Relaxed structures from a DFT study of one Fe atom on free-standing monolayer 1T-PtS2 with two S vacancies, one in each face and as close as they can be

They can include metastable forms and reference structures, such as a clean host or a free molecule. Learned potentials proposed many of the starting structures, and made any amorphous part.

A slab (FePt16S30, net moment 2 μB), relaxed in r2SCAN+rVV10:
47
Lattice="14.0943 0 0 -7.0471 12.206 0 0 0 16" pbc="T T F"
S -4.398 11.667 6.523
S 0.841 2.419 6.564
S 4.48 2.586 6.569
S 2.626 5.544 6.586
S -0.902 5.56 6.647
S 6.178 5.626 6.643
S -2.618 8.616 6.584
S 0.908 8.662 6.573
S 4.496 8.782 6.639
S -0.85 11.706 6.597
S 7.955 2.559 6.667
S 11.376 2.558 6.672
S 9.701 5.561 6.66
S 7.951 8.667 6.661
S 2.715 11.758 6.69
Pt 13.712 0.554 7.117
Pt 2.63 1.479 7.732
Pt -0.849 7.627 7.841
Pt 2.684 7.644 7.795
Pt -6.117 10.698 7.811
Pt -2.633 10.669 7.803
Pt 6.153 1.526 7.864
Pt 0.862 4.523 7.867
Pt 4.395 4.567 7.857
Pt 7.916 4.594 7.911
Pt -4.38 7.624 7.864
Pt 6.201 7.689 7.897
Pt 0.919 10.689 7.85
Pt 9.653 1.537 7.992
Pt -2.647 4.6 7.961
Pt 4.498 10.781 7.953
Fe 12.462 1.932 8.54
S 4.354 0.492 9.04
S 0.943 6.618 9.049
S 7.871 0.49 9.148
S 2.625 3.467 9.052
S 6.141 3.563 9.129
S 4.408 6.632 9.085
S 7.941 6.637 9.145
S -2.617 6.662 9.131
S 2.641 9.627 9.093
S -4.362 9.673 9.062
S -0.856 9.659 9.079
S 6.25 9.776 9.124
S 9.648 3.603 9.225
S -0.846 3.84 9.401
S 11.189 0.376 9.477

A slab (FePt16S30, net moment 2 μB), relaxed in r2SCAN+rVV10:
47
Lattice="14.0943 0 0 -7.0471 12.206 0 0 0 16" pbc="T T F"
S 0.835 2.489 6.734
S 7.925 2.543 6.749
S 11.4 2.545 6.696
S 4.444 2.568 6.714
S -0.884 5.585 6.701
S 2.648 5.593 6.721
S 6.163 5.595 6.749
S 9.683 5.593 6.736
S 7.902 8.603 6.697
S -2.654 8.651 6.701
S 0.892 8.655 6.692
S 4.445 8.695 6.738
S -4.476 11.688 6.734
S -0.882 11.706 6.721
S 2.703 11.711 6.738
Pt 2.618 1.514 7.942
Pt 0.871 4.564 7.948
Pt -0.88 7.632 7.936
Pt -2.661 10.681 7.948
Pt 6.157 1.525 7.988
Pt 9.7 1.525 7.998
Pt 13.21 1.491 8.014
Pt 4.397 4.573 7.988
Pt 7.928 4.579 7.991
Pt 11.457 4.565 7.966
Pt 2.657 7.648 7.95
Pt 6.169 7.642 7.998
Pt 9.68 7.643 7.966
Pt 0.903 10.687 7.95
Pt 4.449 10.708 8.032
Pt 7.895 10.698 8.014
S 4.367 0.496 9.217
S 7.928 0.499 9.226
S 11.489 0.508 9.233
S 2.611 3.537 9.217
S -0.87 3.607 9.235
S 6.162 3.559 9.243
S 9.698 3.564 9.235
S -2.632 6.62 9.202
S 0.878 6.619 9.189
S 4.394 6.619 9.226
S 7.934 6.62 9.235
S -4.361 9.652 9.235
S -0.878 9.66 9.189
S 2.629 9.657 9.201
S 6.182 9.699 9.234
Fe 0.864 0.501 9.308

A slab (FePt16S30, net moment 2 μB), relaxed in r2SCAN+rVV10:
47
Lattice="14.0943 0 0 -7.0471 12.206 0 0 0 16" pbc="T T F"
S -5.244 12.098 6.491
S 8.028 8.329 6.655
S 4.415 2.555 6.918
S 0.791 2.669 6.9
S 9.744 5.496 6.929
S 6.202 5.558 6.927
S -2.551 8.58 6.914
S 4.45 8.679 6.929
S -0.912 11.659 6.925
S 2.711 11.694 6.946
S 7.947 2.492 6.958
S 11.503 2.499 6.995
S -0.841 5.592 6.981
S 2.673 5.602 6.957
S 0.928 8.619 6.953
Fe -4.956 10.118 7.468
Pt 7.038 11.297 7.713
Pt 2.518 1.568 7.989
Pt 6.246 7.644 8.115
Pt -0.808 1.547 8.196
Pt 6.13 1.494 8.164
Pt 9.74 1.498 8.215
Pt -2.594 4.531 8.217
Pt 7.955 4.529 8.185
Pt 0.91 4.599 8.225
Pt 4.435 4.564 8.18
Pt -4.323 7.525 8.153
Pt -0.808 7.611 8.24
Pt 2.703 7.641 8.198
Pt -2.575 10.592 8.21
Pt 0.913 10.673 8.163
Pt 4.442 10.663 8.244
S 4.239 0.467 9.28
S 6.289 9.761 9.275
S 7.92 0.493 9.41
S 11.565 0.494 9.435
S 2.668 3.493 9.412
S 6.178 3.524 9.427
S 4.505 6.645 9.403
S 7.976 6.587 9.393
S 2.627 9.66 9.444
S 9.718 3.53 9.462
S -0.826 3.595 9.502
S -2.591 6.575 9.467
S 0.959 6.637 9.503
S -4.247 9.525 9.509
S -0.745 9.626 9.494

A slab (FePt16S30, net moment 2 μB), relaxed in r2SCAN+rVV10:
47
Lattice="14.0943 0 0 -7.0471 12.206 0 0 0 16" pbc="T T F"
S -4.121 11.821 6.521
S 7.911 8.354 6.597
S -2.583 8.593 6.774
S 0.814 2.419 6.877
S 7.922 2.538 6.922
S 11.428 2.523 6.941
S 4.424 2.569 6.907
S 9.682 5.533 6.871
S -0.877 5.558 6.856
S 2.656 5.563 6.915
S 0.924 8.633 6.871
S 4.44 8.729 6.947
S -0.805 11.706 6.851
S 6.122 5.577 6.951
S 2.711 11.705 6.96
Fe -5.394 10.262 7.452
Pt 2.568 1.415 8.047
Pt -4.383 7.596 8.039
Pt -2.588 10.659 8.007
Pt 6.146 1.507 8.15
Pt 0.863 4.507 8.104
Pt 11.445 4.573 8.138
Pt -0.851 7.602 8.089
Pt 2.67 7.629 8.142
Pt 6.203 7.673 8.132
Pt 0.912 10.67 8.136
Pt 9.698 1.527 8.199
Pt 13.182 1.497 8.193
Pt 4.381 4.552 8.205
Pt 7.913 4.569 8.16
Pt 4.434 10.717 8.268
Pt -6.642 11.64 8.88
S 4.351 0.438 9.309
S -0.886 3.53 9.342
S -2.637 6.636 9.341
S -4.314 9.641 9.325
S -0.89 9.637 9.333
S 7.915 0.49 9.404
S 2.569 3.414 9.361
S 6.157 3.534 9.428
S 9.683 3.58 9.418
S 0.887 6.57 9.357
S 7.966 6.637 9.353
S 4.44 6.653 9.414
S 2.586 9.61 9.43
S 6.226 9.779 9.432
S 11.463 0.528 9.479

A slab (FePt16S30, net moment 2 μB), relaxed in r2SCAN+rVV10:
47
Lattice="14.0943 0 0 -7.0471 12.206 0 0 0 16" pbc="T T F"
S 7.863 8.344 6.57
S -2.631 8.671 6.84
S 4.467 8.7 6.847
S 0.873 2.411 6.906
S 11.454 2.524 6.889
S 4.443 2.597 6.94
S 7.945 2.558 6.906
S -0.875 5.556 6.859
S 2.662 5.581 6.909
S 6.162 5.596 6.941
S 9.728 5.557 6.889
S 0.897 8.645 6.863
S -0.871 11.725 6.891
S 2.673 11.711 6.901
Fe 6.596 10.19 6.997
S -4.465 11.723 7.004
Pt -4.426 7.669 8.047
Pt 13.265 1.339 8.14
Pt 2.679 1.522 8.099
Pt -2.613 4.546 8.142
Pt 0.877 4.51 8.101
Pt -0.876 7.617 8.089
Pt 2.653 7.641 8.127
Pt 6.191 7.629 8.129
Pt -2.632 10.687 8.122
Pt 0.893 10.685 8.122
Pt 6.178 1.539 8.164
Pt 9.726 1.525 8.165
Pt 4.414 4.594 8.196
Pt 7.951 4.583 8.156
Pt 4.416 10.75 8.161
Pt -6.045 11.324 8.61
S -0.843 3.447 9.33
S -2.661 6.646 9.332
S 0.881 6.587 9.335
S -4.454 9.724 9.308
S 4.41 0.506 9.402
S 7.944 0.504 9.39
S 11.495 0.5 9.392
S 2.618 3.528 9.398
S 6.194 3.573 9.43
S 9.714 3.561 9.401
S 7.959 6.649 9.358
S 4.424 6.676 9.421
S -0.878 9.644 9.351
S 2.576 9.629 9.412
S 6.248 9.874 9.385

A slab (FePt16S30, net moment 2 μB), relaxed in r2SCAN+rVV10:
47
Lattice="14.0943 0 0 -7.0471 12.206 0 0 0 16" pbc="T T F"
Fe 6.179 11.708 6.69
S 0.861 2.509 6.766
S 7.922 2.549 6.813
S 4.417 2.553 6.799
S 11.406 2.555 6.768
S -0.89 5.589 6.766
S 2.649 5.589 6.775
S 6.166 5.59 6.813
S 9.675 5.588 6.8
S -2.654 8.643 6.765
S 0.882 8.648 6.758
S 7.913 8.603 6.767
S 4.432 8.671 6.784
S -4.445 11.7 6.764
S -0.884 11.71 6.773
S 2.676 11.713 6.784
Pt -0.851 1.51 7.987
Pt 2.595 1.5 7.966
Pt 6.141 1.522 8.05
Pt -2.636 4.565 8.035
Pt 0.874 4.567 8.003
Pt -4.413 7.644 8.035
Pt -0.884 7.629 8.01
Pt 2.646 7.635 8.013
Pt -6.167 10.717 7.985
Pt -2.657 10.684 8.001
Pt 0.886 10.684 8.012
Pt 9.705 1.527 8.053
Pt 4.386 4.561 8.051
Pt 7.923 4.577 8.067
Pt 6.173 7.645 8.054
Pt 4.424 10.695 8.058
S 4.34 0.497 9.26
S 7.925 0.502 9.28
S 11.519 0.52 9.267
S 2.599 3.513 9.261
S -0.858 3.606 9.305
S 6.151 3.554 9.31
S 9.698 3.558 9.301
S -2.64 6.616 9.264
S 0.881 6.613 9.252
S 4.396 6.616 9.28
S 7.928 6.624 9.301
S 2.598 9.64 9.286
S -4.356 9.665 9.303
S -0.881 9.666 9.251
S 6.208 9.721 9.266

A slab (FePt16S30, net moment 2 μB), relaxed in r2SCAN+rVV10:
47
Lattice="14.0943 0 0 -7.0471 12.206 0 0 0 16" pbc="T T F"
S 0.881 2.511 6.605
S 4.48 2.59 6.59
S -0.879 5.582 6.598
S 2.654 5.587 6.61
S 6.195 5.59 6.649
S -2.676 8.646 6.642
S 0.871 8.637 6.57
S 4.42 8.648 6.598
S -4.612 11.739 6.613
S -0.932 11.72 6.581
S 2.698 11.71 6.602
S 7.962 2.537 6.665
S 11.543 2.462 6.668
S 9.683 5.635 6.668
S 7.917 8.727 6.691
Pt 7.326 10.905 7.389
Pt 2.588 1.558 7.838
Pt 0.878 4.554 7.834
Pt -0.882 7.619 7.843
Pt 2.641 7.634 7.836
Pt 0.877 10.688 7.804
Pt -0.73 1.397 7.857
Pt 6.164 1.53 7.875
Pt 9.765 1.504 7.898
Pt -2.616 4.544 7.858
Pt 4.409 4.577 7.879
Pt 7.949 4.574 7.91
Pt 6.171 7.631 7.878
Pt -2.642 10.666 7.872
Pt 4.406 10.656 7.902
Pt -4.414 7.674 7.953
S 6.191 9.737 8.996
Fe -5.057 11.594 9.001
S 7.946 0.493 9.092
S 11.586 0.459 9.093
S 2.63 3.549 9.098
S 9.734 3.544 9.141
S -0.851 3.557 9.11
S 6.173 3.554 9.137
S -2.614 6.567 9.111
S 0.874 6.612 9.093
S 4.39 6.624 9.109
S -0.865 9.674 9.06
S 2.592 9.664 9.061
S 4.339 0.49 9.155
S 7.916 6.622 9.16
S -4.098 9.573 9.43

A slab (FePt16S30, net moment 2 μB), relaxed in r2SCAN+rVV10:
47
Lattice="14.0943 0 0 -7.0471 12.206 0 0 0 16" pbc="T T F"
S 7.966 8.565 6.627
S 0.827 2.42 6.688
S 4.4 2.533 6.714
S 7.89 2.514 6.722
S 11.402 2.498 6.697
S -0.89 5.538 6.694
S 2.642 5.55 6.703
S 6.144 5.579 6.743
S 9.68 5.557 6.727
S -2.641 8.591 6.715
S 0.879 8.606 6.687
S 4.434 8.676 6.699
S -4.454 11.624 6.685
S -0.922 11.657 6.714
S 2.655 11.668 6.721
Pt 2.604 1.437 7.909
Pt 13.146 1.451 7.929
Pt 0.866 4.495 7.92
Pt -0.871 7.574 7.945
Pt 2.659 7.613 7.925
Pt 6.189 7.639 7.949
Pt 0.876 10.644 7.938
Pt 6.129 1.485 7.97
Pt 9.665 1.492 7.967
Pt 4.383 4.548 7.984
Pt 7.908 4.546 7.971
Pt 11.449 4.521 7.959
Pt 9.701 7.584 7.979
Fe -5.925 10.405 7.998
Pt -2.668 10.619 7.967
Pt 4.427 10.712 7.961
S 6.262 9.805 9.095
S 4.349 0.453 9.202
S 7.901 0.463 9.204
S 11.458 0.477 9.184
S -0.869 3.512 9.184
S 2.605 3.463 9.173
S 6.149 3.522 9.224
S 9.674 3.525 9.215
S -2.629 6.558 9.208
S 0.893 6.554 9.178
S 4.42 6.628 9.191
S 7.921 6.589 9.218
S -0.882 9.614 9.191
S 2.585 9.596 9.206
Pt 0.823 0.172 9.254
S -4.276 9.545 9.373

A slab (Pt16S30), relaxed in r2SCAN+rVV10:
46
Lattice="14.0943 0 0 -7.0471 12.206 0 0 0 16" pbc="T T F"
S 0.88 2.432 6.712
S -0.862 5.55 6.713
S -2.64 8.631 6.714
S 0.915 8.63 6.718
S -4.47 11.7 6.713
S 11.539 2.448 6.809
S 4.45 2.534 6.778
S 7.977 2.529 6.804
S 2.674 5.563 6.751
S 6.209 5.59 6.805
S 9.717 5.574 6.792
S 4.476 8.682 6.779
S 7.921 8.715 6.81
S -0.862 11.687 6.751
S 2.74 11.688 6.779
Pt 2.622 1.479 7.918
Pt 0.894 4.507 7.948
Pt -0.86 7.605 7.949
Pt -2.666 10.674 7.949
Pt -0.769 1.361 7.997
Pt 6.181 1.502 8.025
Pt -2.592 4.52 8
Pt 4.422 4.548 8.026
Pt -4.398 7.648 8
Pt 2.682 7.619 7.976
Pt 0.923 10.666 7.976
Pt -6.221 10.806 7.998
Pt 9.77 1.494 8.051
Pt 7.964 4.563 8.054
Pt 6.209 7.661 8.052
Pt 4.481 10.689 8.081
S 4.363 0.48 9.221
S 7.967 0.481 9.25
S -0.816 3.451 9.188
S 2.627 3.485 9.221
S -2.613 6.593 9.209
S 0.895 6.576 9.198
S -0.873 9.639 9.198
S 2.655 9.634 9.223
S -4.436 9.72 9.189
S 11.575 0.469 9.284
S 6.188 3.537 9.284
S 9.745 3.536 9.287
S 4.43 6.605 9.25
S 7.966 6.618 9.288
S 6.224 9.738 9.285
